Relaxed surfaces of BiRh2Pd2Mg3 (P4/nmm)

Miller indices refer to the conventional cell with roughly a = 4.4 Å, c = 14.1 Å. A slab's termination, or an adsorbate's site, needn't be the most stable one. Unless it was free, the lattice is the bulk crystal's, which may come from another functional.

A (001) slab (2 Bi, 6 Mg, 4 Pd and 4 Rh atoms), relaxed in r2SCAN:
16
Lattice="4.2542 0 0 0 4.2542 0 0 0 27.8278" pbc="T T F"
Bi 0 2.127 7.231
Rh 0 0 8.853
Rh 2.127 2.127 8.853
Mg 2.127 0 10.418
Mg 0 2.127 10.535
Pd 0 0 12.215
Pd 2.127 2.127 12.215
Mg 2.127 0 13.903
Mg 0 2.127 13.925
Pd 0 0 15.613
Pd 2.127 2.127 15.613
Mg 2.127 0 17.293
Mg 0 2.127 17.41
Rh 0 0 18.975
Rh 2.127 2.127 18.975
Bi 2.127 0 20.597
